Relaxed structures from a DFT study of the aqueous equilibrium [SbF(OH)3]⁻ + H2O ⇌ [SbF(OH)4]²⁻ + H⁺

They can include metastable forms and fragments. Learned potentials proposed many of the starting structures.

A dissolved species (1 F, 2 O and 1 Sb atoms, charge -2, singlet), relaxed in B3LYP-D4 in a continuum of water:
4
pbc="F F F"
Sb -0.332 0.672 0.12
F 1.7 0.188 0.451
O -0.361 -0.018 -1.687
O -1.008 -0.842 1.116

A dissolved species (1 F, 4 H, 4 O and 1 Sb atoms, charge -2, singlet), relaxed in B3LYP-D4 in a continuum of water:
10
pbc="F F F"
Sb 0.293 0.102 -0.793
F 2.479 0.379 0.016
O -1.794 -0.343 -0.787
O 0.166 -0.263 1.236
O -0.261 2.18 -0.205
O 0.554 -2.084 -0.943
H -2.273 0.493 -0.673
H 1.082 -0.149 1.541
H -0.532 2.202 0.726
H 0.285 -2.518 -0.118

A dissolved species (1 F, 2 H, 3 O and 1 Sb atoms, charge -2, singlet), relaxed in B3LYP-D4 in a continuum of water:
7
pbc="F F F"
Sb -0.612 -0.516 0.54
F -2.645 0.46 0.591
O 0.074 0.892 1.658
O -0.567 0.5 -1.288
O 1.413 -1.182 0.007
H 0.296 0.308 -1.689
H 2.041 -0.462 0.182
